Relaxed crystal structures

AlI3 (P21/c), relaxed in r2SCAN+D4:
{"group": "P2_1/c", "cell": {"a": 9.674, "b": 6.149, "c": 12.033, "beta": 107.99}, "sites": [["Al", "4e", 0.1936, 0.0023, 0.048], ["I", "4e", 0.0011, 0.7263, 0.3836], ["I", "4e", 0.3261, 0.2508, 0.4533], ["I", "4e", 0.3295, 0.7419, 0.7086]]}

AlBr3 (P21/c), relaxed in r2SCAN:
{"group": "P2_1/a", "cell": {"a": 10.454, "b": 7.213, "c": 7.59, "beta": 96.98}, "sites": [["Al", "4e", 0.0507, 0.0913, 0.1972], ["Br", "4e", 0.1453, 0.0685, 0.9198], ["Br", "4e", 0.1674, 0.9169, 0.4024], ["Br", "4e", 0.0089, 0.3893, 0.2498]]}

AlSe6Br3 (P-1), relaxed in r2SCAN+D4:
{"group": "P-1", "cell": {"a": 11.151, "b": 9.753, "c": 6.724, "alpha": 91.15, "beta": 115.15, "gamma": 94.71}, "sites": [["Al", "2i", 0.3105, 0.3152, 0.3497], ["Se", "2i", 0.13, 0.1587, 0.054], ["Se", "2i", -0.0061, 0.3303, 0.8483], ["Se", "2i", 0.2531, 0.1041, 0.8509], ["Se", "2i", 0.786, 0.2231, 0.7852], ["Se", "2i", 0.1344, 0.8986, 0.6665], ["Se", "2i", 0.7569, 0.2747, 1.1007], ["Br", "2i", 0.4121, 0.4405, 0.1723], ["Br", "2i", 0.1911, 0.4271, 0.4939], ["Br", "2i", 0.4329, 0.1522, 0.5622]]}

AlSe4S2Br3 (P-1), relaxed in r2SCAN+D4:
{"group": "P-1", "cell": {"a": 11.12, "b": 9.724, "c": 6.598, "alpha": 91.21, "beta": 114.39, "gamma": 94.73}, "sites": [["Al", "2i", 0.3078, 0.3196, 0.3486], ["Se", "2i", 0.1265, 0.1599, 0.059], ["Se", "2i", 0.9833, 0.3256, 0.849], ["Se", "2i", 0.2447, 0.1039, 0.8408], ["S", "2i", 0.792, 0.2181, 0.7973], ["S", "2i", 0.1387, 0.9043, 0.6852], ["Se", "2i", 0.7558, 0.258, 0.0958], ["Br", "2i", 0.4053, 0.4464, 0.1616], ["Br", "2i", 0.1914, 0.4352, 0.5001], ["Br", "2i", 0.4314, 0.1562, 0.5575]]}

Bi2AlS2Br5 (P-1), relaxed in r2SCAN+D4:
{"group": "P-1", "cell": {"a": 7.469, "b": 7.319, "c": 13.789, "alpha": 85.15, "beta": 105.8, "gamma": 112.33}, "sites": [["Al", "2i", 0.087, 0.8748, 0.3629], ["Bi", "2i", 0.2795, 0.3642, 0.8596], ["Bi", "2i", 0.1837, 0.114, 0.1278], ["S", "2i", 0.2202, 1.0083, 0.9599], ["S", "2i", 0.1151, 0.7582, 0.2209], ["Br", "2i", 0.2613, 0.5293, 0.0373], ["Br", "2i", 0.3731, 0.7665, 0.7895], ["Br", "2i", 0.1888, 0.2155, 0.3529], ["Br", "2i", 0.7326, 0.7599, 0.3401], ["Br", "2i", 0.2401, 0.7606, 0.5037]]}

AlSb2S2Br5 (P-1), relaxed in r2SCAN+D4:
{"group": "P-1", "cell": {"a": 7.467, "b": 7.303, "c": 13.739, "alpha": 85.92, "beta": 103.37, "gamma": 113.58}, "sites": [["Al", "2i", 0.0778, 0.8693, 0.3629], ["Sb", "2i", 0.2878, 0.3934, 0.8501], ["Sb", "2i", 0.1536, 0.1003, 0.1182], ["S", "2i", 0.2079, -0.0042, 0.9625], ["S", "2i", 0.0882, 0.7561, 0.2105], ["Br", "2i", 0.2519, 0.5175, 0.0219], ["Br", "2i", 0.3386, 0.7463, 0.7806], ["Br", "2i", 0.186, 0.2111, 0.3561], ["Br", "2i", 0.7301, 0.7416, 0.3536], ["Br", "2i", 0.2479, 0.7465, 0.4872]]}

AlSb2Te2Br5 (P-1), relaxed in r2SCAN+D4:
{"group": "P-1", "cell": {"a": 9.246, "b": 7.689, "c": 14.46, "alpha": 82.56, "beta": 119.75, "gamma": 123.65}, "sites": [["Al", "2i", 0.1396, 0.909, 0.3888], ["Sb", "2i", 0.2684, 0.4637, 0.8876], ["Sb", "2i", 0.2413, 0.1275, 0.1513], ["Te", "2i", 0.159, 0.9865, 0.9491], ["Te", "2i", 0.1574, 0.7441, 0.2431], ["Br", "2i", 0.2947, 0.5767, 0.0607], ["Br", "2i", 0.3265, 0.8139, 0.8138], ["Br", "2i", 0.2617, 0.2595, 0.3768], ["Br", "2i", 0.7948, 0.7189, 0.3241], ["Br", "2i", 0.3012, 0.843, 0.5532]]}

Bi2AlS2Br5 (P-1), relaxed in r2SCAN+D4:
{"group": "P-1", "cell": {"a": 9.385, "b": 6.586, "c": 13.524, "alpha": 86.8, "beta": 121.01, "gamma": 112.58}, "sites": [["Al", "2i", 0.1407, 0.8935, 0.3891], ["Bi", "2i", 0.2566, 0.3201, 0.8917], ["Bi", "2i", 0.2243, 0.0809, 0.1542], ["S", "2i", 0.0932, 0.9062, 0.9369], ["S", "2i", 0.0745, 0.6941, 0.2281], ["Br", "2i", 0.3139, 0.537, 0.0947], ["Br", "2i", 0.4174, 0.7847, 0.8732], ["Br", "2i", 0.2677, 0.2711, 0.3841], ["Br", "2i", 0.8471, 0.8178, 0.3497], ["Br", "2i", 0.3094, 0.7971, 0.5605]]}

AlSb2Se2Br5 (P-1), relaxed in r2SCAN+D4:
{"group": "P-1", "cell": {"a": 9.58, "b": 6.851, "c": 13.671, "alpha": 87.97, "beta": 121.78, "gamma": 115.23}, "sites": [["Al", "2i", 0.1556, 0.9239, 0.399], ["Sb", "2i", 0.258, 0.3939, 0.8905], ["Sb", "2i", 0.2153, 0.0971, 0.1528], ["Se", "2i", 0.1043, 0.9134, 0.9419], ["Se", "2i", 0.0976, 0.7111, 0.2284], ["Br", "2i", 0.3301, 0.5635, 0.0951], ["Br", "2i", 0.3656, 0.7842, 0.8505], ["Br", "2i", 0.251, 0.2886, 0.3866], ["Br", "2i", 0.8542, 0.7744, 0.3555], ["Br", "2i", 0.3527, 0.8691, 0.5718]]}

AlSb2Te2Br5 (P-1), relaxed in r2SCAN+D4:
{"group": "P-1", "cell": {"a": 9.817, "b": 7.229, "c": 14.02, "alpha": 87.64, "beta": 121.85, "gamma": 117.07}, "sites": [["Al", "2i", 0.1567, 0.9315, 0.4065], ["Sb", "2i", 0.2637, 0.4132, 0.8948], ["Sb", "2i", 0.233, 0.109, 0.1609], ["Te", "2i", 0.1136, 0.9218, 0.9381], ["Te", "2i", 0.1209, 0.7132, 0.236], ["Br", "2i", 0.3377, 0.5735, 0.0929], ["Br", "2i", 0.3662, 0.7877, 0.8487], ["Br", "2i", 0.2536, 0.2813, 0.3943], ["Br", "2i", 0.8517, 0.7657, 0.3527], ["Br", "2i", 0.3518, 0.8914, 0.5792]]}
